Relaxed structures: Fm-3m LuN(100) on P42/mnm SnO2(110)

2 cells of LuN(100) on 1 of SnO2(110), with [011] along [001]; the film is strained by +0.8% and −3.9% in the plane and +0.6% along its normal. The learned potential PET-MAD placed the film on the substrate, for up to three pairs of terminations. DFT then relaxed up to 6 Å on each side of the interface, with the rest of the substrate held and the rest of the film rigid, and the same atoms of each slab alone.

The interface (20 Lu, 20 N, 24 O and 12 Sn atoms), relaxed in r2SCAN+rVV10:
76
Lattice="3.2048 0 0 0 6.7203 0 0 0 56" pbc="T T F"
O 3.204 0 6.523
O 1.602 2.111 7.696
O 1.602 4.6 7.693
Sn 1.602 6.716 7.688
Sn 3.204 3.356 7.958
O 0.001 6.716 9.136
O 3.204 3.359 9.951
O 1.603 1.313 11.229
O 1.602 5.403 11.23
Sn 0 6.718 11.182
Sn 1.602 3.358 11.271
O 0 3.36 12.528
O 0 0 13.276
Sn 1.602 0 14.582
O 1.602 2.054 14.582
Sn 0 3.36 14.582
O 1.602 4.666 14.582
O 0 0 15.888
O 0 3.36 16.636
Sn 0 0 17.942
O 1.602 1.306 17.942
Sn 1.602 3.36 17.942
O 1.602 5.414 17.942
O 0 3.36 19.248
O 0 0 19.996
Sn 0 3.36 21.323
O 1.602 4.659 21.279
Sn 1.602 6.706 21.264
O 1.602 2.037 21.356
O 0 6.637 22.586
O 3.203 3.465 23.392
Sn 3.204 0.006 24.582
O 1.601 1.277 24.618
Sn 1.6 3.355 24.755
O 1.601 5.45 24.973
O 3.202 3.166 25.994
Lu 3.193 2.615 28.137
N 1.589 0.896 28.31
Lu 3.191 5.92 28.318
N 1.59 4.286 28.409
Lu 1.589 0.928 30.608
Lu 1.589 4.241 30.628
N 3.191 5.954 30.624
N 3.191 2.579 30.664
N 1.587 0.905 33.003
Lu 3.19 2.585 33.003
N 1.587 4.265 33.003
Lu 3.19 5.945 33.003
Lu 1.587 0.905 35.376
N 3.19 2.585 35.376
Lu 1.587 4.265 35.376
N 3.19 5.945 35.376
N 1.587 0.905 37.749
Lu 3.19 2.585 37.749
N 1.587 4.265 37.749
Lu 3.19 5.945 37.749
Lu 1.587 0.905 40.122
N 3.19 2.585 40.122
Lu 1.587 4.265 40.122
N 3.19 5.945 40.122
N 1.587 0.905 42.495
Lu 3.19 2.585 42.495
N 1.587 4.265 42.495
Lu 3.19 5.945 42.495
Lu 1.587 0.905 44.868
N 3.19 2.585 44.868
Lu 1.587 4.265 44.868
N 3.19 5.945 44.868
N 1.588 0.906 47.235
Lu 3.192 2.584 47.218
N 1.588 4.266 47.235
Lu 3.192 5.945 47.218
Lu 1.589 0.905 49.534
N 3.192 2.585 49.528
Lu 1.589 4.265 49.534
N 3.192 5.945 49.528

The strained slab of Fm-3m LuN(100) alone (20 Lu and 20 N atoms), relaxed in r2SCAN+rVV10:
40
Lattice="3.2048 0 0 0 6.7203 0 0 0 34.56" pbc="T T F"
N 1.59 0.89 6.699
Lu 3.192 2.57 6.667
N 1.59 4.25 6.699
Lu 3.192 5.93 6.667
Lu 1.589 0.89 8.982
N 3.192 2.57 8.974
Lu 1.589 4.25 8.982
N 3.192 5.93 8.974
N 1.589 0.89 11.348
Lu 3.191 2.57 11.348
N 1.589 4.25 11.348
Lu 3.191 5.93 11.348
Lu 1.589 0.89 13.721
N 3.191 2.57 13.721
Lu 1.589 4.25 13.721
N 3.191 5.93 13.721
N 1.589 0.89 16.094
Lu 3.191 2.57 16.094
N 1.589 4.25 16.094
Lu 3.191 5.93 16.094
Lu 1.589 0.89 18.467
N 3.191 2.57 18.467
Lu 1.589 4.25 18.467
N 3.191 5.93 18.467
N 1.589 0.89 20.84
Lu 3.191 2.57 20.84
N 1.589 4.25 20.84
Lu 3.191 5.93 20.84
Lu 1.589 0.89 23.213
N 3.191 2.57 23.213
Lu 1.589 4.25 23.213
N 3.191 5.93 23.213
N 1.59 0.892 25.581
Lu 3.194 2.57 25.563
N 1.59 4.252 25.581
Lu 3.194 5.93 25.563
Lu 1.591 0.89 27.879
N 3.194 2.571 27.873
Lu 1.591 4.25 27.879
N 3.194 5.931 27.873
